Relaxed structures from a DFT study of Cl at the Σ9 (111)/(-1-15)[1-10] asymmetric tilt grain boundary in fcc Cu

They can include metastable forms and reference structures, such as a clean host or a free molecule. Learned potentials proposed many of the starting structures, and made any amorphous part.

A periodic cell (ClCu215), relaxed in r2SCAN with the first 36 atoms held:
216
Lattice="7.5851 0 0 0 13.1378 0 0 6.1468 25.0538" pbc="T T T"
Cu 1.896 10.55 0.314
Cu 4.425 10.55 0.314
Cu 6.953 10.55 0.314
Cu 0.632 3.901 0.611
Cu 3.16 3.901 0.611
Cu 5.689 3.901 0.611
Cu 0.632 8.397 0.719
Cu 3.16 8.397 0.719
Cu 5.689 8.397 0.719
Cu 0.632 12.744 0.746
Cu 3.16 12.744 0.746
Cu 5.689 12.744 0.746
Cu 1.896 1.789 0.836
Cu 4.425 1.789 0.836
Cu 6.953 1.789 0.836
Cu 1.896 6.117 0.781
Cu 4.425 6.117 0.781
Cu 6.953 6.117 0.781
Cu 0.632 15.671 23.063
Cu 3.16 15.671 23.063
Cu 5.689 15.671 23.063
Cu 1.896 9.427 23.231
Cu 4.425 9.427 23.231
Cu 6.953 9.427 23.231
Cu 0.632 18.055 23.549
Cu 3.16 18.055 23.549
Cu 5.689 18.055 23.549
Cu 0.632 11.553 23.761
Cu 3.16 11.553 23.761
Cu 5.689 11.553 23.761
Cu 0.632 7.413 23.896
Cu 3.16 7.413 23.896
Cu 5.689 7.413 23.896
Cu 1.896 13.727 23.872
Cu 4.425 13.727 23.872
Cu 6.953 13.727 23.872
Cu 0.636 9.905 2.618
Cu 3.165 9.904 2.618
Cu 5.693 9.905 2.619
Cu 1.899 12.03 2.74
Cu 4.428 12.033 2.743
Cu 6.955 12.033 2.743
Cu 0.635 1.081 2.829
Cu 3.164 1.081 2.829
Cu 5.691 1.083 2.833
Cu 1.901 3.299 2.773
Cu 4.432 3.299 2.778
Cu 6.955 3.299 2.777
Cu 0.636 5.45 2.795
Cu 3.164 5.45 2.795
Cu 5.692 5.451 2.795
Cu 1.899 7.674 2.751
Cu 4.43 7.676 2.751
Cu 6.957 7.676 2.751
Cu 1.905 9.157 4.735
Cu 4.434 9.162 4.741
Cu 6.961 9.161 4.742
Cu 0.64 2.57 4.838
Cu 3.171 2.57 4.838
Cu 0.64 6.955 4.795
Cu 3.17 6.955 4.793
Cu 5.698 6.957 4.794
Cu 0.639 11.32 4.781
Cu 3.169 11.319 4.782
Cu 5.696 11.323 4.788
Cu 1.904 13.506 4.834
Cu 4.433 13.508 4.842
Cu 6.961 13.508 4.842
Cu 5.698 2.57 4.853
Cu 1.905 4.749 4.854
Cu 4.436 4.753 4.852
Cu 6.96 4.752 4.854
Cu 1.906 6.245 6.848
Cu 4.436 6.246 6.849
Cu 6.962 6.247 6.85
Cu 0.642 8.431 6.824
Cu 3.173 8.432 6.823
Cu 5.7 8.434 6.824
Cu 1.907 10.581 6.832
Cu 3.17 12.779 6.85
Cu 1.909 1.849 6.881
Cu 4.442 1.852 6.902
Cu 6.959 1.853 6.903
Cu 0.631 4.026 6.91
Cu 3.185 4.026 6.91
Cu 5.701 4.026 6.93
Cu 4.438 10.6 6.855
Cu 6.96 10.6 6.856
Cu 0.645 12.779 6.851
Cu 5.699 12.793 6.869
Cu 1.912 3.329 8.934
Cu 0.639 5.532 8.877
Cu 3.181 5.532 8.877
Cu 5.702 5.538 8.877
Cu 1.911 7.729 8.896
Cu 4.438 7.736 8.895
Cu 6.969 7.737 8.896
Cu 0.647 9.865 8.943
Cu 3.177 9.866 8.944
Cu 5.704 9.873 8.947
Cu 1.913 12.026 8.852
Cu 4.438 12.081 8.893
Cu 6.973 12.081 8.893
Cu 0.621 14.24 8.868
Cu 3.205 14.24 8.867
Cu 5.705 14.283 8.972
Cu 4.439 3.276 9.056
Cu 6.972 3.275 9.061
Cu 1.911 4.843 10.859
Cu 4.454 4.849 10.88
Cu 6.953 4.851 10.882
Cu 0.647 7.078 10.925
Cu 3.177 7.075 10.923
Cu 5.704 7.065 10.923
Cu 0.647 11.371 10.887
Cu 3.181 11.376 10.887
Cu 5.707 11.403 10.896
Cl 1.915 14.314 10.936
Cu 4.479 13.597 11
Cu 6.929 13.596 11.003
Cu 1.917 9.282 11.159
Cu 4.455 9.272 11.153
Cu 6.96 9.271 11.152
Cu 5.706 15.819 11.47
Cu 0.577 2.975 11.88
Cu 3.249 2.98 11.885
Cu 0.645 5.459 12.847
Cu 3.169 5.459 12.847
Cu 5.699 5.491 12.858
Cu 1.915 11.809 12.912
Cu 4.434 11.872 12.892
Cu 6.98 11.868 12.893
Cu 1.907 7.675 13.007
Cu 4.429 7.678 13.01
Cu 6.968 7.679 13.009
Cu 4.472 14.382 13.31
Cu 6.945 14.38 13.31
Cu 1.914 14.356 13.366
Cu 0.64 9.815 13.55
Cu 3.185 9.816 13.554
Cu 5.704 9.829 13.554
Cu 4.456 3.633 13.941
Cu 6.947 3.63 13.938
Cu 1.909 3.638 13.967
Cu 0.645 12.724 14.762
Cu 3.18 12.723 14.762
Cu 5.705 12.719 14.769
Cu 1.904 6.067 14.855
Cu 4.429 6.062 14.855
Cu 6.964 6.062 14.854
Cu 1.913 8.47 15.317
Cu 4.443 8.466 15.318
Cu 6.97 8.466 15.318
Cu 0.637 15.111 15.367
Cu 3.184 15.11 15.366
Cu 5.704 15.107 15.388
Cu 1.909 10.86 15.772
Cu 4.437 10.856 15.77
Cu 6.965 10.856 15.768
Cu 0.638 4.343 16.065
Cu 3.169 4.343 16.065
Cu 5.698 4.337 16.055
Cu 0.643 6.849 16.828
Cu 3.171 6.85 16.828
Cu 5.7 6.849 16.826
Cu 1.909 13.403 16.769
Cu 4.436 13.401 16.771
Cu 6.967 13.401 16.77
Cu 0.642 9.245 17.354
Cu 3.172 9.245 17.353
Cu 5.7 9.245 17.355
Cu 1.905 15.812 17.427
Cu 4.43 15.813 17.434
Cu 6.965 15.814 17.434
Cu 0.638 11.615 17.907
Cu 3.167 11.615 17.907
Cu 5.695 11.614 17.91
Cu 1.902 5.12 18.082
Cu 4.434 5.118 18.078
Cu 6.957 5.119 18.079
Cu 0.641 14.141 18.809
Cu 3.168 14.14 18.808
Cu 5.698 14.141 18.809
Cu 1.904 7.601 18.88
Cu 4.433 7.598 18.879
Cu 6.961 7.599 18.88
Cu 1.901 9.967 19.424
Cu 4.427 9.966 19.425
Cu 6.958 9.967 19.425
Cu 0.639 16.577 19.455
Cu 3.165 16.577 19.455
Cu 5.696 16.576 19.452
Cu 1.9 12.362 19.948
Cu 4.427 12.362 19.947
Cu 6.957 12.362 19.948
Cu 0.634 5.843 20.092
Cu 3.165 5.843 20.091
Cu 5.692 5.844 20.094
Cu 1.903 14.94 20.859
Cu 4.431 14.941 20.862
Cu 6.96 14.942 20.862
Cu 0.636 8.37 21.02
Cu 3.164 8.37 21.02
Cu 5.693 8.37 21.019
Cu 0.631 10.753 21.457
Cu 3.158 10.753 21.458
Cu 5.687 10.753 21.455
Cu 1.897 17.278 21.524
Cu 4.426 17.278 21.521
Cu 6.953 17.279 21.521
Cu 0.637 13.151 21.898
Cu 3.165 13.151 21.898
Cu 5.693 13.15 21.897
Cu 1.897 6.531 22.061
Cu 4.426 6.531 22.063
Cu 6.954 6.532 22.063

A periodic cell (ClCu215), relaxed in r2SCAN with the first 36 atoms held:
216
Lattice="7.5851 0 0 0 13.1378 0 0 6.1468 25.0538" pbc="T T T"
Cu 1.896 10.55 0.314
Cu 4.425 10.55 0.314
Cu 6.953 10.55 0.314
Cu 0.632 3.901 0.611
Cu 3.16 3.901 0.611
Cu 5.689 3.901 0.611
Cu 0.632 8.397 0.719
Cu 3.16 8.397 0.719
Cu 5.689 8.397 0.719
Cu 0.632 12.744 0.746
Cu 3.16 12.744 0.746
Cu 5.689 12.744 0.746
Cu 1.896 1.789 0.836
Cu 4.425 1.789 0.836
Cu 6.953 1.789 0.836
Cu 1.896 6.117 0.781
Cu 4.425 6.117 0.781
Cu 6.953 6.117 0.781
Cu 0.632 15.671 23.063
Cu 3.16 15.671 23.063
Cu 5.689 15.671 23.063
Cu 1.896 9.427 23.231
Cu 4.425 9.427 23.231
Cu 6.953 9.427 23.231
Cu 0.632 18.055 23.549
Cu 3.16 18.055 23.549
Cu 5.689 18.055 23.549
Cu 0.632 11.553 23.761
Cu 3.16 11.553 23.761
Cu 5.689 11.553 23.761
Cu 0.632 7.413 23.896
Cu 3.16 7.413 23.896
Cu 5.689 7.413 23.896
Cu 1.896 13.727 23.872
Cu 4.425 13.727 23.872
Cu 6.953 13.727 23.872
Cu 0.636 9.897 2.62
Cu 3.165 9.897 2.62
Cu 5.693 9.898 2.624
Cu 1.9 12.023 2.74
Cu 4.428 12.024 2.744
Cu 6.956 12.024 2.744
Cu 0.634 1.072 2.832
Cu 3.165 1.073 2.832
Cu 5.692 1.073 2.833
Cu 1.902 3.289 2.777
Cu 4.43 3.291 2.777
Cu 6.958 3.291 2.777
Cu 0.635 5.443 2.791
Cu 3.165 5.442 2.792
Cu 5.692 5.445 2.791
Cu 1.901 7.668 2.755
Cu 4.429 7.667 2.755
Cu 6.957 7.667 2.755
Cu 1.906 9.149 4.743
Cu 4.434 9.15 4.743
Cu 6.963 9.149 4.743
Cu 0.641 2.554 4.843
Cu 3.171 2.554 4.843
Cu 5.698 2.555 4.844
Cu 1.904 4.739 4.845
Cu 4.436 4.74 4.849
Cu 6.959 4.74 4.847
Cu 0.641 6.94 4.8
Cu 3.169 6.94 4.8
Cu 5.698 6.943 4.801
Cu 0.641 11.307 4.785
Cu 3.169 11.307 4.784
Cu 5.697 11.312 4.792
Cu 1.904 13.489 4.841
Cu 4.433 13.49 4.846
Cu 6.96 13.491 4.847
Cu 0.643 8.412 6.822
Cu 3.17 8.412 6.821
Cu 5.699 8.414 6.826
Cu 1.907 1.818 6.895
Cu 4.437 1.823 6.901
Cu 6.962 1.823 6.901
Cu 0.64 4.007 6.899
Cu 3.172 4.007 6.899
Cu 5.699 4.005 6.912
Cu 1.906 6.216 6.859
Cu 4.435 6.221 6.858
Cu 6.962 6.221 6.859
Cu 1.906 10.581 6.851
Cu 4.434 10.582 6.853
Cu 6.963 10.582 6.853
Cu 0.641 12.767 6.87
Cu 3.172 12.767 6.869
Cu 5.698 12.775 6.883
Cu 0.643 5.49 8.894
Cu 3.179 5.492 8.894
Cu 5.703 5.495 8.897
Cu 1.912 7.697 8.892
Cu 4.44 7.7 8.893
Cu 6.969 7.701 8.894
Cu 0.647 9.842 8.931
Cu 3.177 9.842 8.931
Cu 5.704 9.845 8.933
Cu 1.913 12.035 8.89
Cu 4.444 12.046 8.902
Cu 6.966 12.046 8.902
Cu 0.642 14.233 8.946
Cu 3.183 14.234 8.945
Cu 1.913 3.266 8.96
Cu 4.454 3.268 8.985
Cu 6.955 3.269 8.985
Cu 5.704 14.254 8.972
Cu 4.443 4.745 10.927
Cu 6.966 4.745 10.928
Cu 1.913 4.751 10.906
Cu 0.65 6.997 10.915
Cu 3.178 6.996 10.915
Cu 5.706 6.996 10.912
Cu 0.647 11.312 10.921
Cu 3.184 11.312 10.922
Cu 5.707 11.306 10.923
Cu 1.917 13.434 10.928
Cu 4.468 13.492 10.98
Cu 6.945 13.491 10.979
Cu 0.573 15.718 11.028
Cu 3.257 15.715 11.033
Cu 1.915 9.2 11.097
Cu 4.444 9.197 11.102
Cu 6.972 9.197 11.101
Cu 5.706 15.736 11.454
Cl 1.899 14.886 12.847
Cu 0.649 5.49 12.858
Cu 3.167 5.489 12.858
Cu 5.7 5.497 12.853
Cu 1.913 11.797 12.942
Cu 4.434 11.857 12.92
Cu 6.977 11.853 12.92
Cu 1.909 7.68 12.995
Cu 4.438 7.673 12.995
Cu 6.966 7.676 12.996
Cu 4.488 14.37 13.262
Cu 6.927 14.366 13.266
Cu 0.637 9.8 13.524
Cu 3.187 9.797 13.517
Cu 5.704 9.807 13.506
Cu 4.46 3.64 13.866
Cu 6.941 3.636 13.861
Cu 1.908 3.743 14.065
Cu 0.637 12.736 14.784
Cu 3.183 12.742 14.781
Cu 5.703 12.75 14.764
Cu 1.907 6.086 14.866
Cu 4.434 6.066 14.851
Cu 6.962 6.066 14.85
Cu 1.915 8.477 15.306
Cu 4.442 8.468 15.303
Cu 6.972 8.468 15.303
Cu 5.702 15.136 15.336
Cu 0.609 15.124 15.393
Cu 3.209 15.126 15.392
Cu 1.907 10.869 15.729
Cu 4.442 10.856 15.739
Cu 6.953 10.855 15.738
Cu 5.699 4.344 16.047
Cu 0.62 4.354 16.072
Cu 3.191 4.354 16.071
Cu 0.642 6.864 16.828
Cu 3.174 6.864 16.829
Cu 5.701 6.856 16.819
Cu 1.907 13.425 16.757
Cu 4.44 13.424 16.77
Cu 6.96 13.424 16.77
Cu 5.699 9.249 17.343
Cu 0.642 9.264 17.336
Cu 3.171 9.264 17.338
Cu 1.905 15.825 17.419
Cu 4.446 15.827 17.443
Cu 6.951 15.826 17.442
Cu 0.638 11.627 17.894
Cu 3.165 11.627 17.894
Cu 5.693 11.621 17.89
Cu 1.903 5.13 18.076
Cu 4.435 5.131 18.082
Cu 6.957 5.13 18.081
Cu 0.642 14.149 18.809
Cu 3.167 14.149 18.809
Cu 5.698 14.146 18.812
Cu 1.905 7.614 18.874
Cu 4.435 7.608 18.875
Cu 6.963 7.609 18.874
Cu 1.899 9.976 19.417
Cu 4.428 9.973 19.417
Cu 6.956 9.973 19.417
Cu 0.639 16.584 19.451
Cu 3.165 16.583 19.451
Cu 5.696 16.586 19.464
Cu 1.9 12.367 19.941
Cu 4.427 12.364 19.941
Cu 6.957 12.364 19.941
Cu 0.637 5.853 20.091
Cu 3.163 5.853 20.091
Cu 5.693 5.854 20.094
Cu 1.903 14.945 20.861
Cu 4.43 14.945 20.863
Cu 6.96 14.945 20.863
Cu 0.636 8.374 21.015
Cu 3.164 8.372 21.014
Cu 5.693 8.371 21.016
Cu 0.629 10.756 21.453
Cu 3.157 10.755 21.453
Cu 5.686 10.754 21.453
Cu 1.899 17.282 21.521
Cu 4.425 17.284 21.522
Cu 6.958 17.284 21.523
Cu 0.637 13.152 21.895
Cu 3.165 13.152 21.896
Cu 5.693 13.151 21.895
Cu 1.896 6.534 22.062
Cu 4.424 6.535 22.063
Cu 6.955 6.535 22.063

A periodic cell (ClCu215), relaxed in r2SCAN with the first 36 atoms held:
216
Lattice="7.5851 0 0 0 13.1378 0 0 6.1468 25.0538" pbc="T T T"
Cu 1.896 10.55 0.314
Cu 4.425 10.55 0.314
Cu 6.953 10.55 0.314
Cu 0.632 3.901 0.611
Cu 3.16 3.901 0.611
Cu 5.689 3.901 0.611
Cu 0.632 8.397 0.719
Cu 3.16 8.397 0.719
Cu 5.689 8.397 0.719
Cu 0.632 12.744 0.746
Cu 3.16 12.744 0.746
Cu 5.689 12.744 0.746
Cu 1.896 1.789 0.836
Cu 4.425 1.789 0.836
Cu 6.953 1.789 0.836
Cu 1.896 6.117 0.781
Cu 4.425 6.117 0.781
Cu 6.953 6.117 0.781
Cu 0.632 15.671 23.063
Cu 3.16 15.671 23.063
Cu 5.689 15.671 23.063
Cu 1.896 9.427 23.231
Cu 4.425 9.427 23.231
Cu 6.953 9.427 23.231
Cu 0.632 18.055 23.549
Cu 3.16 18.055 23.549
Cu 5.689 18.055 23.549
Cu 0.632 11.553 23.761
Cu 3.16 11.553 23.761
Cu 5.689 11.553 23.761
Cu 0.632 7.413 23.896
Cu 3.16 7.413 23.896
Cu 5.689 7.413 23.896
Cu 1.896 13.727 23.872
Cu 4.425 13.727 23.872
Cu 6.953 13.727 23.872
Cu 0.634 9.895 2.61
Cu 3.166 9.894 2.611
Cu 5.692 9.896 2.611
Cu 1.9 12.025 2.724
Cu 4.428 12.026 2.727
Cu 6.955 12.026 2.727
Cu 0.636 1.078 2.827
Cu 3.164 1.078 2.826
Cu 5.693 1.077 2.826
Cu 1.902 3.286 2.783
Cu 4.431 3.288 2.787
Cu 6.958 3.288 2.787
Cu 0.636 5.433 2.801
Cu 3.166 5.431 2.8
Cu 5.693 5.434 2.804
Cu 1.9 7.655 2.751
Cu 4.43 7.656 2.754
Cu 6.957 7.655 2.755
Cu 1.905 9.139 4.717
Cu 4.435 9.138 4.724
Cu 6.96 9.14 4.724
Cu 0.64 11.311 4.75
Cu 0.641 6.92 4.803
Cu 3.169 6.92 4.801
Cu 5.697 6.921 4.812
Cu 3.168 11.311 4.751
Cu 5.697 11.312 4.754
Cu 1.905 13.497 4.824
Cu 4.433 13.498 4.824
Cu 6.962 13.499 4.825
Cu 0.642 2.553 4.859
Cu 3.17 2.554 4.858
Cu 5.698 2.554 4.86
Cu 1.906 4.72 4.871
Cu 4.433 4.725 4.88
Cu 6.962 4.725 4.881
Cu 0.642 8.394 6.794
Cu 3.17 8.393 6.792
Cu 5.698 8.397 6.807
Cu 1.905 10.582 6.792
Cu 4.434 10.585 6.792
Cu 6.963 10.586 6.792
Cu 0.642 12.779 6.831
Cu 3.171 12.779 6.83
Cu 5.699 12.784 6.828
Cu 1.907 1.823 6.91
Cu 4.435 1.826 6.912
Cu 6.963 1.827 6.913
Cu 1.905 6.185 6.872
Cu 4.431 6.195 6.89
Cu 6.963 6.196 6.892
Cu 0.642 3.982 6.963
Cu 3.169 3.982 6.962
Cu 5.698 3.988 6.969
Cu 0.631 9.855 8.834
Cu 3.188 9.854 8.831
Cu 5.704 9.862 8.842
Cu 1.911 12.065 8.827
Cu 4.442 12.073 8.826
Cu 6.967 12.072 8.826
Cu 0.648 5.448 8.943
Cu 3.173 5.447 8.941
Cu 1.911 7.658 8.858
Cu 4.442 7.691 8.883
Cu 6.966 7.693 8.886
Cu 0.647 14.247 8.941
Cu 3.176 14.247 8.941
Cu 5.704 14.253 8.941
Cu 5.703 5.469 8.958
Cu 1.911 3.228 9.097
Cu 4.439 3.236 9.095
Cu 6.968 3.235 9.097
Cu 1.915 9.185 10.812
Cu 0.651 11.337 10.809
Cu 3.18 11.338 10.806
Cu 5.709 11.345 10.807
Cu 0.617 6.966 10.899
Cu 3.217 6.964 10.895
Cu 5.71 7.025 10.946
Cu 1.915 13.54 10.931
Cu 4.446 13.542 10.932
Cu 6.969 13.543 10.933
Cu 1.915 4.74 11.01
Cu 4.448 4.732 11.01
Cu 6.966 4.731 11.01
Cu 4.467 9.22 10.985
Cu 6.952 9.221 11
Cu 0.65 15.717 11.397
Cu 3.179 15.716 11.395
Cu 5.706 15.726 11.41
Cu 1.914 11.909 12.784
Cu 4.448 11.888 12.781
Cu 6.965 11.888 12.783
Cu 0.634 5.55 12.908
Cu 3.187 5.551 12.909
Cu 5.703 5.592 12.918
Cu 4.482 7.806 13.023
Cu 6.924 7.805 13.029
Cl 1.946 8.38 12.998
Cu 4.444 14.349 13.21
Cu 1.918 14.368 13.21
Cu 6.975 14.351 13.21
Cu 1.91 3.617 13.712
Cu 4.45 3.601 13.705
Cu 6.956 3.602 13.707
Cu 5.708 9.943 13.697
Cu 0.593 10.143 13.949
Cu 3.237 10.158 13.966
Cu 0.65 12.681 14.701
Cu 3.18 12.682 14.702
Cu 5.707 12.694 14.697
Cu 1.909 6.102 14.893
Cu 4.433 6.135 14.89
Cu 6.971 6.133 14.89
Cu 0.647 15.101 15.253
Cu 3.178 15.1 15.253
Cu 5.706 15.106 15.258
Cu 4.463 8.521 15.409
Cu 6.947 8.52 15.406
Cu 1.908 8.518 15.477
Cu 0.635 4.312 15.922
Cu 3.177 4.313 15.922
Cu 5.699 4.319 15.928
Cu 4.46 10.93 15.943
Cu 6.949 10.926 15.938
Cu 1.91 10.945 15.971
Cu 1.911 13.421 16.711
Cu 4.44 13.415 16.709
Cu 6.968 13.414 16.708
Cu 0.639 6.873 16.864
Cu 3.175 6.873 16.863
Cu 5.7 6.872 16.872
Cu 1.906 15.82 17.342
Cu 4.434 15.815 17.346
Cu 6.963 15.815 17.346
Cu 0.632 9.278 17.437
Cu 3.183 9.278 17.436
Cu 5.702 9.272 17.453
Cu 1.903 5.094 18.008
Cu 4.431 5.092 18.008
Cu 6.96 5.092 18.009
Cu 0.638 11.682 17.994
Cu 3.173 11.682 17.995
Cu 5.7 11.674 17.989
Cu 0.643 14.158 18.76
Cu 3.17 14.159 18.761
Cu 5.7 14.157 18.759
Cu 1.905 7.611 18.922
Cu 4.432 7.609 18.924
Cu 6.964 7.609 18.924
Cu 0.638 16.568 19.406
Cu 3.166 16.569 19.405
Cu 5.695 16.568 19.407
Cu 1.903 9.995 19.47
Cu 4.428 9.994 19.477
Cu 6.963 9.995 19.478
Cu 1.902 12.413 19.989
Cu 4.433 12.412 19.988
Cu 6.957 12.414 19.989
Cu 0.635 5.819 20.057
Cu 3.163 5.819 20.056
Cu 5.691 5.817 20.059
Cu 1.902 14.946 20.83
Cu 4.431 14.943 20.828
Cu 6.959 14.944 20.829
Cu 0.638 8.383 21.055
Cu 3.165 8.382 21.055
Cu 5.694 8.382 21.054
Cu 0.637 10.78 21.476
Cu 3.161 10.78 21.475
Cu 5.692 10.779 21.473
Cu 1.897 17.27 21.502
Cu 4.424 17.269 21.505
Cu 6.955 17.269 21.504
Cu 0.636 13.182 21.918
Cu 3.166 13.181 21.917
Cu 5.694 13.182 21.919
Cu 1.897 6.517 22.046
Cu 4.424 6.519 22.046
Cu 6.953 6.518 22.045

A periodic cell (ClCu215), relaxed in r2SCAN with the first 36 atoms held:
216
Lattice="7.5851 0 0 0 13.1378 0 0 6.1468 25.0538" pbc="T T T"
Cu 1.896 10.55 0.314
Cu 4.425 10.55 0.314
Cu 6.953 10.55 0.314
Cu 0.632 3.901 0.611
Cu 3.16 3.901 0.611
Cu 5.689 3.901 0.611
Cu 0.632 8.397 0.719
Cu 3.16 8.397 0.719
Cu 5.689 8.397 0.719
Cu 0.632 12.744 0.746
Cu 3.16 12.744 0.746
Cu 5.689 12.744 0.746
Cu 1.896 1.789 0.836
Cu 4.425 1.789 0.836
Cu 6.953 1.789 0.836
Cu 1.896 6.117 0.781
Cu 4.425 6.117 0.781
Cu 6.953 6.117 0.781
Cu 0.632 15.671 23.063
Cu 3.16 15.671 23.063
Cu 5.689 15.671 23.063
Cu 1.896 9.427 23.231
Cu 4.425 9.427 23.231
Cu 6.953 9.427 23.231
Cu 0.632 18.055 23.549
Cu 3.16 18.055 23.549
Cu 5.689 18.055 23.549
Cu 0.632 11.553 23.761
Cu 3.16 11.553 23.761
Cu 5.689 11.553 23.761
Cu 0.632 7.413 23.896
Cu 3.16 7.413 23.896
Cu 5.689 7.413 23.896
Cu 1.896 13.727 23.872
Cu 4.425 13.727 23.872
Cu 6.953 13.727 23.872
Cu 0.635 9.898 2.62
Cu 3.164 9.897 2.62
Cu 5.691 9.898 2.62
Cu 1.899 12.028 2.736
Cu 4.428 12.029 2.737
Cu 6.956 12.028 2.737
Cu 0.634 1.081 2.829
Cu 3.165 1.081 2.83
Cu 5.691 1.082 2.829
Cu 1.901 3.295 2.783
Cu 4.43 3.295 2.785
Cu 6.957 3.295 2.785
Cu 0.635 5.444 2.805
Cu 3.164 5.444 2.805
Cu 5.692 5.445 2.805
Cu 1.9 7.664 2.757
Cu 4.428 7.665 2.76
Cu 6.957 7.665 2.76
Cu 1.904 9.148 4.738
Cu 4.433 9.149 4.741
Cu 6.96 9.149 4.742
Cu 0.641 6.938 4.814
Cu 3.169 6.938 4.814
Cu 5.697 6.938 4.815
Cu 0.64 11.315 4.773
Cu 3.168 11.314 4.772
Cu 5.695 11.315 4.776
Cu 1.904 13.504 4.831
Cu 4.434 13.504 4.835
Cu 6.959 13.504 4.834
Cu 0.641 2.563 4.856
Cu 3.168 2.564 4.856
Cu 5.697 2.564 4.859
Cu 1.904 4.737 4.875
Cu 4.433 4.738 4.877
Cu 6.96 4.739 4.877
Cu 0.641 8.415 6.823
Cu 3.17 8.414 6.823
Cu 5.697 8.414 6.827
Cu 1.904 10.592 6.831
Cu 4.433 10.59 6.835
Cu 6.959 10.59 6.836
Cu 0.641 12.787 6.841
Cu 3.171 12.786 6.841
Cu 1.906 1.836 6.913
Cu 4.435 1.839 6.91
Cu 6.962 1.839 6.91
Cu 1.904 6.209 6.88
Cu 4.433 6.216 6.887
Cu 6.961 6.216 6.888
Cu 5.699 12.788 6.851
Cu 0.64 4.001 6.959
Cu 3.169 4.001 6.959
Cu 5.697 4.003 6.961
Cu 0.644 5.486 8.938
Cu 3.174 5.487 8.938
Cu 5.701 5.492 8.941
Cu 1.91 7.692 8.882
Cu 4.439 7.712 8.903
Cu 6.966 7.712 8.903
Cu 0.643 9.86 8.905
Cu 3.175 9.861 8.903
Cu 5.701 9.856 8.918
Cu 1.913 12.089 8.851
Cu 4.443 12.083 8.852
Cu 6.965 12.085 8.853
Cu 0.636 14.262 8.937
Cu 3.187 14.263 8.937
Cu 5.704 14.27 8.95
Cu 1.91 3.251 9.084
Cu 4.439 3.255 9.084
Cu 6.966 3.255 9.083
Cu 0.637 11.382 10.813
Cu 3.195 11.382 10.814
Cu 5.709 11.378 10.844
Cu 0.644 7.021 10.927
Cu 3.186 7.021 10.928
Cu 5.707 7.038 10.93
Cu 1.915 13.642 10.908
Cu 1.911 4.761 10.976
Cu 4.44 4.759 10.977
Cu 6.968 4.76 10.977
Cu 1.916 9.181 10.988
Cu 4.443 13.572 10.957
Cu 6.971 13.571 10.959
Cu 4.439 9.258 11.126
Cu 6.979 9.258 11.125
Cu 0.639 15.763 11.424
Cu 3.185 15.763 11.427
Cu 5.704 15.762 11.43
Cu 0.644 5.549 12.888
Cu 3.172 5.548 12.887
Cu 5.701 5.552 12.886
Cl 1.907 11.666 12.917
Cu 4.501 11.856 12.86
Cu 6.913 11.855 12.862
Cu 1.909 7.74 12.99
Cu 4.44 7.715 13.013
Cu 6.963 7.716 13.014
Cu 4.444 14.375 13.227
Cu 6.967 14.373 13.227
Cu 1.913 14.477 13.221
Cu 0.587 9.778 13.625
Cu 3.231 9.779 13.618
Cu 5.702 9.834 13.593
Cu 4.441 3.618 13.741
Cu 6.962 3.618 13.74
Cu 1.909 3.668 13.796
Cu 5.705 12.744 14.736
Cu 0.635 12.771 14.752
Cu 3.192 12.773 14.752
Cu 1.906 6.115 14.868
Cu 4.438 6.094 14.873
Cu 6.959 6.095 14.873
Cu 0.646 15.141 15.286
Cu 3.179 15.143 15.286
Cu 5.704 15.134 15.284
Cu 1.911 8.512 15.35
Cu 4.442 8.486 15.352
Cu 6.963 8.485 15.353
Cu 4.431 10.891 15.784
Cu 6.974 10.892 15.785
Cu 1.91 10.905 15.916
Cu 0.64 4.338 15.975
Cu 3.171 4.338 15.975
Cu 5.699 4.324 15.966
Cu 1.911 13.424 16.74
Cu 4.441 13.428 16.735
Cu 6.966 13.426 16.735
Cu 0.644 6.866 16.842
Cu 3.17 6.865 16.842
Cu 5.699 6.869 16.841
Cu 0.635 9.265 17.384
Cu 3.179 9.265 17.384
Cu 5.699 9.272 17.375
Cu 1.907 15.823 17.376
Cu 4.434 15.825 17.378
Cu 6.965 15.823 17.377
Cu 5.699 11.645 17.919
Cu 0.63 11.654 17.939
Cu 3.182 11.654 17.938
Cu 1.903 5.107 18.033
Cu 4.433 5.109 18.031
Cu 6.957 5.108 18.03
Cu 0.642 14.158 18.781
Cu 3.171 14.159 18.782
Cu 5.7 14.154 18.774
Cu 1.905 7.611 18.89
Cu 4.434 7.609 18.89
Cu 6.96 7.609 18.89
Cu 1.902 9.987 19.438
Cu 4.431 9.985 19.439
Cu 6.958 9.985 19.439
Cu 0.638 16.578 19.424
Cu 3.167 16.577 19.425
Cu 5.696 16.575 19.425
Cu 1.903 12.391 19.956
Cu 4.433 12.389 19.959
Cu 6.957 12.39 19.959
Cu 0.635 5.836 20.067
Cu 3.163 5.835 20.066
Cu 5.692 5.834 20.067
Cu 1.904 14.948 20.844
Cu 4.435 14.944 20.84
Cu 6.96 14.945 20.842
Cu 0.636 8.377 21.025
Cu 3.164 8.377 21.027
Cu 5.692 8.377 21.025
Cu 0.633 10.766 21.462
Cu 3.161 10.766 21.462
Cu 5.689 10.765 21.461
Cu 1.896 17.277 21.51
Cu 4.424 17.275 21.509
Cu 6.954 17.276 21.51
Cu 0.639 13.168 21.903
Cu 3.166 13.167 21.903
Cu 5.695 13.166 21.905
Cu 1.896 6.527 22.05
Cu 4.425 6.528 22.051
Cu 6.953 6.528 22.051
